Relaxed structures from a DFT study of these cases:
- tetrakis(dimethylamido)hafnium adsorbed on a full inhibitor layer of acetylacetone (enol) (bound by Hacac + OH* → C5H7O2* + H2O; 2.8 per nm²) on Cu2O(100) with 5.6 bridging OH per nm² (a model of copper's native oxide)
- the reaction [C5H7O2]* + Hf(NMe2)4 → NMe2* + [C5H7O2]Hf(NMe2)3* (Hf(NMe2)4 = tetrakis(dimethylamido)hafnium) at a full inhibitor layer of acetylacetone (enol) (bound by Hacac + OH* → C5H7O2* + H2O; 2.8 per nm²) on Cu2O(100) with 5.6 bridging OH per nm² (a model of copper's native oxide)
- the reaction O-H* + Hf(NMe2)4 → O-Hf(NMe2)3* + HNMe2 (Hf(NMe2)4 = tetrakis(dimethylamido)hafnium) at a full inhibitor layer of acetylacetone (enol) (bound by Hacac + OH* → C5H7O2* + H2O; 2.8 per nm²) on Cu2O(100) with 5.6 bridging OH per nm² (a model of copper's native oxide)
- the reaction Hf(NMe2)4 → Hf(NMe2)3* + NMe2* (Hf(NMe2)4 = tetrakis(dimethylamido)hafnium) at a full inhibitor layer of acetylacetone (enol) (bound by Hacac + OH* → C5H7O2* + H2O; 2.8 per nm²) on Cu2O(100) with 5.6 bridging OH per nm² (a model of copper's native oxide)
- tetrakis(dimethylamido)hafnium adsorbed on a full inhibitor layer of acetylacetone (enol) (bound by Hacac + OH* → C5H7O2* + H2O; 2.8 per nm²), less one molecule per cell, on Cu2O(100) with 5.6 bridging OH per nm² (a model of copper's native oxide)
- the reaction O-H* + Hf(NMe2)4 → O-Hf(NMe2)3* + HNMe2 (Hf(NMe2)4 = tetrakis(dimethylamido)hafnium) at a full inhibitor layer of acetylacetone (enol) (bound by Hacac + OH* → C5H7O2* + H2O; 2.8 per nm²), less one molecule per cell, on Cu2O(100) with 5.6 bridging OH per nm² (a model of copper's native oxide)
- the reaction [C5H7O2]* + Hf(NMe2)4 → NMe2* + [C5H7O2]Hf(NMe2)3* (Hf(NMe2)4 = tetrakis(dimethylamido)hafnium) at a full inhibitor layer of acetylacetone (enol) (bound by Hacac + OH* → C5H7O2* + H2O; 2.8 per nm²), less one molecule per cell, on Cu2O(100) with 5.6 bridging OH per nm² (a model of copper's native oxide)
- the reaction Hf(NMe2)4 → Hf(NMe2)3* + NMe2* (Hf(NMe2)4 = tetrakis(dimethylamido)hafnium) at a full inhibitor layer of acetylacetone (enol) (bound by Hacac + OH* → C5H7O2* + H2O; 2.8 per nm²), less one molecule per cell, on Cu2O(100) with 5.6 bridging OH per nm² (a model of copper's native oxide)

They can include metastable forms and reference structures, such as a clean host or a free molecule. Learned potentials proposed many of the starting structures, and made any amorphous part.

A slab (C15Cu64H34O43), relaxed in r2SCAN+rVV10 with the first 56 atoms held:
156
Lattice="11.9648 0 0 0 11.9648 0 0 0 27.5" pbc="T T F"
H 2.984 0.804 6.008
H 8.967 0.816 6.012
H 5.975 3.802 6.002
H 11.955 3.81 6.005
H 2.991 6.791 6.003
H 8.97 6.787 6
H 5.982 9.79 6.003
H 11.963 9.783 6.015
O 5.976 2.989 6.521
O 11.957 2.994 6.521
O 2.989 5.976 6.522
O 8.971 5.975 6.521
O 5.98 8.975 6.521
O 11.962 8.967 6.53
O 2.984 11.954 6.526
O 8.966 11.963 6.525
Cu 1.565 0.014 7.71
Cu 4.402 0.014 7.711
Cu 7.549 0.019 7.711
Cu 10.384 0.017 7.71
Cu 1.411 3.013 7.706
Cu 4.558 3.011 7.706
Cu 7.394 3.013 7.707
Cu 10.54 3.014 7.707
Cu 1.57 6.001 7.706
Cu 4.406 5.999 7.708
Cu 7.552 5.999 7.706
Cu 10.388 6.001 7.708
Cu 1.416 8.988 7.714
Cu 4.563 8.997 7.706
Cu 7.397 8.995 7.708
Cu 10.542 8.988 7.713
O 5.975 0.001 8.656
O 2.984 2.989 8.651
O 8.967 2.991 8.653
O 5.98 5.982 8.652
O 11.962 5.983 8.652
O 2.992 8.972 8.655
O 8.968 8.971 8.656
O 11.957 11.963 8.655
Cu 2.983 1.487 9.713
Cu 5.978 1.505 9.71
Cu 8.969 1.488 9.714
Cu 11.959 1.503 9.708
Cu 2.985 4.491 9.708
Cu 5.98 4.481 9.716
Cu 8.97 4.493 9.71
Cu 11.96 4.482 9.714
Cu 2.989 7.469 9.715
Cu 5.978 7.486 9.708
Cu 8.969 7.469 9.718
Cu 11.961 7.485 9.71
Cu 2.986 10.476 9.71
Cu 5.977 10.463 9.717
Cu 8.969 10.476 9.71
Cu 11.958 10.46 9.715
O 3.027 0 10.79
O 0.003 2.988 10.79
O 5.977 2.99 10.795
O 2.956 5.974 10.791
O 8.967 5.978 10.793
O 0.01 8.971 10.785
O 5.968 8.97 10.786
O 8.98 11.963 10.791
Cu 7.501 2.983 11.832
Cu 7.467 8.947 11.84
Cu 1.453 2.985 11.913
Cu 4.479 2.983 11.864
Cu 10.508 3.001 11.902
Cu 1.51 5.988 11.922
Cu 4.403 5.993 11.917
Cu 7.463 5.973 11.859
Cu 10.465 5.969 11.868
Cu 10.494 8.934 11.865
Cu 1.505 8.966 11.852
Cu 4.483 8.964 11.863
Cu 1.541 11.931 11.867
Cu 4.522 11.923 11.866
Cu 7.536 11.952 11.918
Cu 10.446 11.954 11.893
O 2.978 2.971 12.935
O 8.987 2.975 12.911
O 5.944 5.992 12.908
O 11.956 5.964 12.939
O 8.972 8.947 12.89
O 2.993 8.959 12.915
O 0.019 11.916 12.895
O 6.02 11.898 12.947
Cu 6.056 1.535 13.84
Cu 6.057 4.404 13.814
Cu 8.927 4.577 13.835
Cu 9.081 10.503 13.85
Cu 3.176 1.393 13.851
Cu 0.038 1.51 13.85
Cu 3.015 4.528 13.908
Cu 3.007 7.385 13.924
Cu 8.95 7.391 13.858
Cu 0.034 7.545 13.889
Cu 6.005 7.542 13.883
Cu 6.086 10.333 13.902
Cu 0.068 10.36 13.863
Cu 3.147 10.519 13.892
Cu 9.075 1.431 13.96
Cu 0.011 4.407 13.96
O 6.142 2.976 14.98
O 8.91 5.991 15.04
O 0.085 2.884 15.107
O 6.105 8.93 15.111
O 0.119 8.973 15.071
O 9.15 11.877 15.115
O 3.323 11.961 15.058
O 3.058 5.92 15.159
H 7.039 2.973 15.372
H 4.228 11.955 15.399
H 9.786 5.958 15.469
H 6.979 8.849 15.515
H 1.019 8.945 15.451
O 2.78 8.664 15.737
O 8.724 2.622 15.787
O 11.516 5.553 15.81
H 4.743 4.101 16.217
H 1.823 1.179 16.304
C 3.617 5.914 16.348
C 0.447 2.809 16.364
H 10.517 9.982 16.386
C 9.368 11.783 16.4
H 0.149 0.715 16.553
H 8.799 9.754 16.646
C 3.471 8.382 16.748
C 0.9 1.464 16.822
C 9.031 2.239 16.943
H 3.12 3.93 16.88
C 4.004 4.575 16.873
C 0.04 5.217 16.914
C 9.643 10.405 16.898
C 3.835 7.055 17.097
C 0.446 3.89 17.222
H 4.903 9.865 17.16
C 9.356 0.896 17.267
H 9.254 4.236 17.643
H 11.755 7.213 17.626
C 3.962 9.518 17.601
H 3.248 10.341 17.564
H 1.066 1.436 17.898
H 4.408 4.641 17.883
C 8.988 3.26 18.048
C 0.206 6.271 17.977
H 4.362 6.917 18.032
H 9.798 10.383 17.975
H 0.807 3.706 18.227
H 1.269 6.41 18.197
H 9.587 0.68 18.301
H 7.96 3.325 18.419
H 4.158 9.219 18.631
H 9.638 3.002 18.884
H 11.683 5.966 18.907

A slab (C23Cu64H58HfN4O43), relaxed in r2SCAN+rVV10 with the first 56 atoms held:
193
Lattice="11.9648 0 0 0 11.9648 0 0 0 30" pbc="T T F"
H 2.984 0.804 6.008
H 8.967 0.816 6.012
H 5.975 3.802 6.002
H 11.955 3.81 6.005
H 2.991 6.791 6.003
H 8.97 6.787 6
H 5.982 9.79 6.003
H 11.963 9.783 6.015
O 5.976 2.989 6.521
O 11.957 2.994 6.521
O 2.989 5.976 6.522
O 8.971 5.975 6.521
O 5.98 8.975 6.521
O 11.962 8.967 6.53
O 2.984 11.954 6.526
O 8.966 11.963 6.525
Cu 1.565 0.014 7.71
Cu 4.402 0.014 7.711
Cu 7.549 0.019 7.712
Cu 10.384 0.017 7.71
Cu 1.411 3.013 7.706
Cu 4.558 3.011 7.706
Cu 7.394 3.013 7.707
Cu 10.54 3.014 7.707
Cu 1.57 6.001 7.707
Cu 4.406 5.999 7.709
Cu 7.552 5.999 7.706
Cu 10.388 6.001 7.708
Cu 1.416 8.988 7.714
Cu 4.563 8.997 7.707
Cu 7.397 8.995 7.708
Cu 10.542 8.988 7.713
O 5.975 0.001 8.656
O 2.984 2.989 8.651
O 8.967 2.991 8.653
O 5.98 5.982 8.652
O 11.962 5.983 8.652
O 2.992 8.972 8.655
O 8.968 8.971 8.656
O 11.957 11.963 8.655
Cu 2.983 1.487 9.713
Cu 5.978 1.505 9.71
Cu 8.969 1.488 9.714
Cu 11.959 1.503 9.708
Cu 2.985 4.491 9.708
Cu 5.98 4.481 9.716
Cu 8.97 4.493 9.71
Cu 11.96 4.482 9.714
Cu 2.989 7.469 9.715
Cu 5.978 7.486 9.708
Cu 8.969 7.469 9.718
Cu 11.961 7.485 9.71
Cu 2.986 10.476 9.71
Cu 5.977 10.463 9.717
Cu 8.969 10.476 9.71
Cu 11.958 10.46 9.715
O 8.894 0 10.787
O 0.033 2.988 10.8
O 5.889 2.993 10.782
O 3.016 5.974 10.799
O 9.006 5.976 10.803
O 5.976 8.976 10.785
O 11.959 8.965 10.772
O 3.05 11.96 10.79
Cu 4.389 2.847 11.849
Cu 7.425 3.003 11.793
Cu 1.487 8.947 11.825
Cu 10.463 8.928 11.821
Cu 1.529 11.929 11.815
Cu 10.395 11.959 11.835
Cu 1.477 2.888 11.936
Cu 10.495 2.996 11.864
Cu 1.57 5.854 11.941
Cu 10.514 5.882 11.886
Cu 7.497 6.13 11.865
Cu 4.522 6.153 11.857
Cu 4.487 9.018 11.851
Cu 7.466 8.988 11.851
Cu 4.506 11.902 11.923
Cu 7.461 11.938 11.94
O 8.936 3.011 12.828
O 11.951 11.92 12.806
O 6.006 6.378 12.941
O 2.974 8.97 12.882
O 8.979 8.957 12.884
O 2.956 2.804 13.019
O 0.05 5.751 12.978
O 5.981 11.876 13.025
Cu 3.385 4.561 13.536
Cu 5.932 1.623 13.719
Cu 6.004 4.697 13.696
Cu 11.923 10.337 13.73
Cu 11.827 1.503 13.781
Cu 8.857 4.595 13.771
Cu 3.197 7.427 13.835
Cu 11.905 7.394 13.787
Cu 8.971 10.531 13.814
Cu 8.913 1.498 13.911
Cu 8.936 7.41 13.853
Cu 2.889 10.484 13.9
Cu 3.022 1.226 13.977
Cu 11.645 4.331 14.133
Cu 6.03 7.859 14.092
Cu 6.056 10.398 14.128
O 5.92 3.178 14.735
O 3.356 5.917 14.923
O 11.817 8.889 14.872
O 8.803 5.987 14.993
O 9.016 11.939 15.033
O 11.67 2.732 15.184
H 6.755 3.132 15.248
O 2.833 11.793 15.178
H 0.629 8.877 15.443
O 6.115 9.136 15.445
H 9.636 5.902 15.501
H 2.037 3.663 15.696
O 8.357 2.639 15.771
H 3.564 11.556 15.806
H 6.377 0.006 15.978
H 4.958 1.073 15.972
C 2.655 5.689 15.998
H 11.786 0.333 16.158
O 11.114 5.288 16.181
H 10.355 10.016 16.208
H 7.107 7.525 16.263
O 3.586 8.423 16.329
C 9.233 11.832 16.319
H 1.399 1.01 16.44
H 3.636 3.875 16.385
C 2.61 4.261 16.415
H 5.229 6.105 16.376
C 11.805 2.446 16.451
H 6.762 5.214 16.451
C 5.57 0.407 16.603
H 8.651 9.834 16.63
C 2.028 6.704 16.704
C 0.351 1.082 16.754
C 2.461 8.041 16.779
C 9.54 10.456 16.795
C 8.621 2.211 16.922
C 6.122 5.931 16.977
H 1.646 10 16.991
C 9.137 0.924 17.198
N 6.826 7.204 17.192
N 4.781 11.31 17.201
C 11.25 4.723 17.293
H 8.697 6.252 17.346
H 6.031 1.062 17.358
H 2.186 4.13 17.408
H 1.246 6.416 17.39
Hf 5.399 9.282 17.412
C 11.568 3.355 17.463
C 1.618 9.04 17.519
H 0.59 8.706 17.658
H 3.288 0.741 17.756
H 0.268 0.835 17.812
H 8.48 4.132 17.842
H 5.833 5.509 17.942
C 8.078 6.951 17.912
H 9.778 10.434 17.857
H 8.618 7.885 18.049
C 8.283 3.091 18.095
H 9.357 0.699 18.231
C 3.902 11.906 18.199
H 7.209 3.003 18.292
H 10.952 6.596 18.304
H 3.947 6.493 18.418
H 7.08 11.904 18.438
H 11.701 2.996 18.476
H 2.089 9.205 18.493
C 11.111 5.549 18.554
H 3.221 11.166 18.622
H 7.867 6.522 18.892
N 6.832 9.856 18.858
H 4.468 0.395 19.029
H 8.819 2.808 19
N 4.342 8.46 19.051
H 10.268 5.192 19.152
H 0.038 5.449 19.18
C 7.228 11.188 19.237
C 3.834 7.134 19.289
H 8.295 11.229 19.52
H 2.761 7.126 19.562
H 6.742 8.008 19.875
C 7.199 8.992 19.964
H 4.362 6.655 20.134
H 8.292 8.866 20.051
H 6.675 11.541 20.129
H 4.687 10.192 20.207
C 4.188 9.225 20.272
H 3.122 9.414 20.503
H 6.867 9.422 20.922
H 4.597 8.69 21.144

A slab (C21Cu64H51HfN3O43), relaxed in r2SCAN+rVV10 with the first 56 atoms held:
183
Lattice="11.9648 0 0 0 11.9648 0 0 0 30" pbc="T T F"
H 2.984 0.804 6.008
H 8.967 0.816 6.012
H 5.975 3.802 6.002
H 11.955 3.81 6.005
H 2.991 6.791 6.003
H 8.97 6.787 6
H 5.982 9.79 6.003
H 11.963 9.783 6.015
O 5.976 2.989 6.521
O 11.957 2.994 6.521
O 2.989 5.976 6.522
O 8.971 5.975 6.521
O 5.98 8.975 6.521
O 11.962 8.967 6.53
O 2.984 11.954 6.526
O 8.966 11.963 6.525
Cu 1.565 0.014 7.71
Cu 4.402 0.014 7.711
Cu 7.549 0.019 7.712
Cu 10.384 0.017 7.71
Cu 1.411 3.013 7.706
Cu 4.558 3.011 7.706
Cu 7.394 3.013 7.707
Cu 10.54 3.014 7.707
Cu 1.57 6.001 7.707
Cu 4.406 5.999 7.709
Cu 7.552 5.999 7.706
Cu 10.388 6.001 7.708
Cu 1.416 8.988 7.714
Cu 4.563 8.997 7.707
Cu 7.397 8.995 7.708
Cu 10.542 8.988 7.713
O 5.975 0.001 8.656
O 2.984 2.989 8.651
O 8.967 2.991 8.653
O 5.98 5.982 8.652
O 11.962 5.983 8.652
O 2.992 8.972 8.655
O 8.968 8.971 8.656
O 11.957 11.963 8.655
Cu 2.983 1.487 9.713
Cu 5.978 1.505 9.71
Cu 8.969 1.488 9.714
Cu 11.959 1.503 9.708
Cu 2.985 4.491 9.708
Cu 5.98 4.481 9.716
Cu 8.97 4.493 9.71
Cu 11.96 4.482 9.714
Cu 2.989 7.469 9.715
Cu 5.978 7.486 9.708
Cu 8.969 7.469 9.718
Cu 11.961 7.485 9.71
Cu 2.986 10.476 9.71
Cu 5.977 10.463 9.717
Cu 8.969 10.476 9.71
Cu 11.958 10.46 9.715
O 8.913 -0.001 10.789
O 5.926 2.99 10.787
O 11.955 2.99 10.796
O 2.904 5.975 10.787
O 9.052 5.978 10.793
O 0.025 8.968 10.784
O 6.02 8.972 10.784
O 3.036 11.961 10.796
Cu 4.414 2.884 11.84
Cu 7.441 3.006 11.832
Cu 4.429 6.035 11.802
Cu 7.509 6.005 11.797
Cu 1.536 8.974 11.827
Cu 1.515 11.947 11.832
Cu 10.397 0.001 11.862
Cu 1.445 2.906 11.91
Cu 10.483 3.029 11.9
Cu 10.509 5.967 11.933
Cu 10.522 8.936 11.879
Cu 4.53 8.98 11.851
Cu 7.511 8.959 11.854
Cu 4.511 11.912 11.91
Cu 7.483 11.952 11.944
Cu 1.489 5.925 11.967
O 5.965 6.083 12.798
O 11.942 11.953 12.846
O 8.941 3.034 12.886
O 9.013 8.943 12.914
O 3.029 8.976 12.895
O 2.943 2.828 12.957
O 5.995 11.88 13.014
O 0.007 5.923 13.055
Cu 3.247 4.564 13.574
Cu 5.894 4.5 13.728
Cu 11.833 1.539 13.822
Cu 5.845 1.577 13.804
Cu 8.753 4.606 13.837
Cu 0.162 10.386 13.787
Cu 9.026 10.521 13.835
Cu 8.93 1.489 13.917
Cu 3.074 7.421 13.886
Cu 8.78 7.402 13.876
Cu 0.224 7.528 13.921
Cu 5.984 7.57 13.881
Cu 6.011 10.284 13.938
Cu 2.979 10.542 13.859
Cu 3.059 1.28 13.952
Cu 11.625 4.426 14.112
O 5.77 3.08 14.892
O 3.248 5.896 14.964
O 8.567 6.004 15.044
O 0.402 9.013 15.008
O 6.003 8.89 15.136
O 9.016 11.934 15.051
O 11.705 2.835 15.167
O 2.885 11.856 15.151
H 1.331 9.078 15.288
H 6.625 3.056 15.373
H 9.4 5.965 15.558
H 2.183 3.564 15.724
O 8.238 2.552 15.765
H 3.587 11.632 15.806
O 11.019 5.435 15.996
C 2.759 5.575 16.129
H 6.329 11.875 16.12
O 3.161 8.537 16.213
H 10.91 10.418 16.168
H 11.933 0.529 16.311
H 3.835 3.767 16.278
C 9.359 11.872 16.316
C 2.807 4.117 16.436
H 5.09 1.122 16.494
H 1.516 1.291 16.518
C 11.861 2.654 16.451
H 9.305 9.774 16.463
C 9.983 10.59 16.727
C 0.471 1.339 16.845
H 5.338 6.016 16.839
C 5.633 0.251 16.895
C 8.551 2.184 16.924
Hf 5.315 9.172 16.946
C 2.25 6.493 17.032
C 2.422 7.884 17.036
C 11.129 4.938 17.143
H 7.8 7.666 17.069
C 9.159 0.937 17.212
N 4.722 11.149 17.291
C 11.576 3.619 17.399
H 2.481 3.893 17.449
H 6.242 0.606 17.74
H 8.141 4.128 17.694
H 1.412 9.649 17.681
H 10.191 10.553 17.795
H 0.412 1.166 17.918
H 1.737 6.073 17.888
C 5.246 6.18 17.919
N 7.118 9.465 17.949
H 3.23 0.493 18.029
C 7.925 8.261 17.983
C 8.206 3.104 18.064
H 11.071 6.827 18.121
H 8.999 8.485 18.072
C 1.681 8.67 18.081
H 9.452 0.749 18.236
N 4.943 7.556 18.213
H 4.472 5.491 18.295
C 10.736 5.807 18.308
H 11.711 3.327 18.433
H 9.643 5.846 18.361
H 6.2 5.862 18.374
H 0.785 8.154 18.423
C 3.858 11.615 18.357
H 7.221 2.825 18.452
H 3.189 10.825 18.698
H 7.671 7.614 18.841
H 8.919 3.034 18.885
H 2.333 8.821 18.946
C 7.355 10.257 19.129
H 4.435 0.001 19.228
H 8.395 10.619 19.184
H 6.704 11.133 19.152
H 11.114 5.446 19.265
C 4.863 7.802 19.628
H 4.745 8.874 19.837
H 4.001 7.286 20.09
H 7.18 9.688 20.06
H 5.761 7.469 20.176

A slab (C15Cu64H34O43), relaxed in r2SCAN+rVV10 with the first 56 atoms held:
156
Lattice="11.9648 0 0 0 11.9648 0 0 0 27.5" pbc="T T F"
H 2.984 0.804 6.008
H 8.967 0.816 6.012
H 5.975 3.802 6.002
H 11.955 3.81 6.005
H 2.991 6.791 6.003
H 8.97 6.787 6
H 5.982 9.79 6.003
H 11.963 9.783 6.015
O 5.976 2.989 6.521
O 11.957 2.994 6.521
O 2.989 5.976 6.522
O 8.971 5.975 6.521
O 5.98 8.975 6.521
O 11.962 8.967 6.53
O 2.984 11.954 6.526
O 8.966 11.963 6.525
Cu 1.565 0.014 7.71
Cu 4.402 0.014 7.711
Cu 7.549 0.019 7.711
Cu 10.384 0.017 7.71
Cu 1.411 3.013 7.706
Cu 4.558 3.011 7.706
Cu 7.394 3.013 7.707
Cu 10.54 3.014 7.707
Cu 1.57 6.001 7.706
Cu 4.406 5.999 7.708
Cu 7.552 5.999 7.706
Cu 10.388 6.001 7.708
Cu 1.416 8.988 7.714
Cu 4.563 8.997 7.706
Cu 7.397 8.995 7.708
Cu 10.542 8.988 7.713
O 5.975 0.001 8.656
O 2.984 2.989 8.651
O 8.967 2.991 8.653
O 5.98 5.982 8.652
O 11.962 5.983 8.652
O 2.992 8.972 8.655
O 8.968 8.971 8.656
O 11.957 11.963 8.655
Cu 2.983 1.487 9.713
Cu 5.978 1.505 9.71
Cu 8.969 1.488 9.714
Cu 11.959 1.503 9.708
Cu 2.985 4.491 9.708
Cu 5.98 4.481 9.716
Cu 8.97 4.493 9.71
Cu 11.96 4.482 9.714
Cu 2.989 7.469 9.715
Cu 5.978 7.486 9.708
Cu 8.969 7.469 9.718
Cu 11.961 7.485 9.71
Cu 2.986 10.476 9.71
Cu 5.977 10.463 9.717
Cu 8.969 10.476 9.71
Cu 11.958 10.46 9.715
O 3.027 0 10.793
O 6.031 2.991 10.791
O 11.921 2.99 10.786
O 2.974 5.974 10.796
O 8.995 5.977 10.795
O 0.03 8.97 10.785
O 5.914 8.971 10.784
O 8.945 11.963 10.788
Cu 4.515 2.957 11.823
Cu 7.417 8.935 11.827
Cu 10.49 8.917 11.831
Cu 1.523 11.918 11.849
Cu 1.436 2.971 11.862
Cu 7.528 2.988 11.864
Cu 10.486 2.996 11.929
Cu 1.527 5.989 11.931
Cu 4.446 6 11.894
Cu 7.492 5.986 11.862
Cu 10.492 5.977 11.879
Cu 1.507 8.967 11.878
Cu 4.434 8.972 11.875
Cu 4.518 11.949 11.879
Cu 10.419 11.939 11.876
Cu 7.512 11.953 11.932
O 2.984 2.924 12.839
O 8.948 8.901 12.825
O 5.976 6.025 12.911
O 11.957 11.895 12.87
O 8.989 2.97 12.975
O 0.014 5.991 12.963
O 2.971 8.979 12.98
O 6.005 11.937 12.977
Cu 3.057 1.392 13.838
Cu 0.049 1.516 13.785
Cu 6.044 4.438 13.829
Cu 3.073 4.508 13.759
Cu 8.954 7.381 13.845
Cu 9.052 10.466 13.763
Cu 6.034 1.571 13.876
Cu 8.963 4.586 13.867
Cu 0.082 7.575 13.909
Cu 5.896 7.574 13.896
Cu 0.072 10.359 13.871
Cu 5.877 10.368 13.92
Cu 3.027 10.593 13.879
Cu 9.027 1.416 14.008
Cu 0.013 4.444 14.004
Cu 2.978 7.408 13.998
O 6.109 3.022 15.014
O 3.1 0.041 15.101
O 0.099 2.873 15.073
O 3.118 5.841 15.074
O 8.964 6.008 15.056
O 0.158 8.995 15.108
O 5.778 8.963 15.117
O 9.089 11.8 15.069
H 7.008 3.017 15.399
H 3.981 0.034 15.501
H 9.849 5.997 15.466
H 4.873 8.936 15.471
H 1.062 8.995 15.472
O 8.715 2.525 15.88
O 11.589 5.555 15.874
O 2.887 8.553 15.926
H 2.754 3.579 16.309
H 4.479 3.911 16.346
H 8.191 9.623 16.321
H 11.602 0.637 16.364
H 1.367 0.938 16.389
C 0.158 2.693 16.366
C 3.249 5.642 16.353
H 9.955 9.691 16.352
C 8.993 11.588 16.355
C 0.409 1.285 16.792
C 3.512 4.232 16.754
C 9.047 10.152 16.758
C 8.719 2.018 17.028
C 11.723 5.075 17.024
C 2.928 8.019 17.07
C 8.857 0.63 17.291
C 0.024 3.706 17.294
C 3.158 6.646 17.305
H 3.507 4.104 17.835
H 11.38 7.015 17.846
H 9.023 10.03 17.839
H 0.402 1.178 17.876
H 8.645 3.971 17.88
C 8.508 2.941 18.202
C 11.573 6.004 18.203
C 2.697 8.928 18.248
H 1.676 9.315 18.189
H 3.365 9.789 18.174
H 8.823 0.32 18.328
H 0.118 3.421 18.334
H 3.247 6.331 18.336
H 7.487 2.822 18.577
H 10.752 5.676 18.845
H 0.517 5.998 18.808
H 9.187 2.704 19.023
H 2.837 8.432 19.207

A slab (C15Cu64H34O43), relaxed in r2SCAN+rVV10 with the first 56 atoms held:
156
Lattice="11.9648 0 0 0 11.9648 0 0 0 27.5" pbc="T T F"
H 2.984 0.804 6.008
H 8.967 0.816 6.012
H 5.975 3.802 6.002
H 11.955 3.81 6.005
H 2.991 6.791 6.003
H 8.97 6.787 6
H 5.982 9.79 6.003
H 11.963 9.783 6.015
O 5.976 2.989 6.521
O 11.957 2.994 6.521
O 2.989 5.976 6.522
O 8.971 5.975 6.521
O 5.98 8.975 6.521
O 11.962 8.967 6.53
O 2.984 11.954 6.526
O 8.966 11.963 6.525
Cu 1.565 0.014 7.71
Cu 4.402 0.014 7.711
Cu 7.549 0.019 7.711
Cu 10.384 0.017 7.71
Cu 1.411 3.013 7.706
Cu 4.558 3.011 7.706
Cu 7.394 3.013 7.707
Cu 10.54 3.014 7.707
Cu 1.57 6.001 7.706
Cu 4.406 5.999 7.708
Cu 7.552 5.999 7.706
Cu 10.388 6.001 7.708
Cu 1.416 8.988 7.714
Cu 4.563 8.997 7.706
Cu 7.397 8.995 7.708
Cu 10.542 8.988 7.713
O 5.975 0.001 8.656
O 2.984 2.989 8.651
O 8.967 2.991 8.653
O 5.98 5.982 8.652
O 11.962 5.983 8.652
O 2.992 8.972 8.655
O 8.968 8.971 8.656
O 11.957 11.963 8.655
Cu 2.983 1.487 9.713
Cu 5.978 1.505 9.71
Cu 8.969 1.488 9.714
Cu 11.959 1.503 9.708
Cu 2.985 4.491 9.708
Cu 5.98 4.481 9.716
Cu 8.97 4.493 9.71
Cu 11.96 4.482 9.714
Cu 2.989 7.469 9.715
Cu 5.978 7.486 9.708
Cu 8.969 7.469 9.718
Cu 11.961 7.485 9.71
Cu 2.986 10.476 9.71
Cu 5.977 10.463 9.717
Cu 8.969 10.476 9.71
Cu 11.958 10.46 9.715
O 3.031 0 10.793
O 6.047 2.991 10.792
O 11.907 2.99 10.786
O 2.983 5.974 10.795
O 9 5.976 10.795
O 0.035 8.97 10.785
O 5.904 8.972 10.784
O 8.933 11.963 10.788
Cu 4.525 2.954 11.815
Cu 7.41 8.93 11.821
Cu 10.49 8.913 11.825
Cu 1.521 11.918 11.841
Cu 1.43 2.968 11.851
Cu 7.536 2.988 11.878
Cu 10.48 2.993 11.941
Cu 1.532 5.989 11.925
Cu 4.457 6 11.892
Cu 7.499 5.986 11.865
Cu 10.501 5.976 11.874
Cu 1.509 8.972 11.883
Cu 4.429 8.98 11.881
Cu 10.411 11.935 11.869
Cu 4.517 11.953 11.886
Cu 7.505 11.953 11.94
O 2.987 2.917 12.817
O 8.945 8.888 12.813
O 5.984 6.031 12.913
O 11.952 11.891 12.857
O 8.989 2.963 13.001
O 0.023 5.986 12.961
O 2.969 8.994 12.99
O 6 11.941 12.99
Cu 3.053 4.508 13.731
Cu 9.055 10.459 13.743
Cu 3.029 1.395 13.835
Cu 0.055 1.515 13.77
Cu 6.038 4.448 13.837
Cu 9.002 7.373 13.839
Cu 6.026 1.578 13.884
Cu 9.003 4.581 13.889
Cu 0.08 7.574 13.905
Cu 5.876 7.577 13.899
Cu 0.064 10.36 13.865
Cu 5.856 10.371 13.93
Cu 3.004 10.608 13.891
Cu 8.997 1.404 14.027
Cu 0.016 4.436 14.002
Cu 2.966 7.416 13.995
O 6.102 3.032 15.02
O 3.047 0.057 15.112
O 0.112 2.862 15.069
O 3.077 5.838 15.053
O 9.043 6.011 15.063
O 0.15 8.997 15.103
O 5.753 8.964 15.121
O 9.072 11.778 15.07
H 7.003 3.025 15.399
H 9.939 6.004 15.45
H 3.917 0.055 15.534
H 4.848 8.934 15.475
H 1.051 8.998 15.471
O 8.69 2.485 15.918
O 11.67 5.547 15.877
O 2.9 8.546 15.936
H 2.682 3.563 16.243
H 11.466 0.628 16.3
H 4.408 3.883 16.325
C 3.192 5.622 16.331
H 8.096 9.572 16.256
H 9.861 9.637 16.328
C 8.903 11.536 16.342
H 1.239 0.87 16.41
C 0.096 2.663 16.358
C 3.433 4.203 16.716
C 8.943 10.092 16.72
C 0.274 1.242 16.775
C 11.699 5.046 17.028
C 8.587 1.95 17.051
C 2.917 7.997 17.074
C 8.706 0.557 17.293
C 11.915 3.67 17.296
C 3.105 6.616 17.295
H 3.403 4.058 17.795
H 8.894 9.952 17.798
H 0.211 1.119 17.855
H 7.278 3.279 18.064
H 10.392 6.288 18.146
H 0.08 6.876 18.053
C 8.279 2.862 18.209
H 8.977 3.701 18.189
C 11.441 5.977 18.183
H 1.762 9.419 18.15
H 8.599 0.22 18.315
H 11.932 3.362 18.333
H 3.171 6.286 18.323
C 2.719 8.901 18.262
H 3.494 9.671 18.255
H 8.32 2.361 19.175
H 11.643 5.525 19.153
H 2.739 8.373 19.214
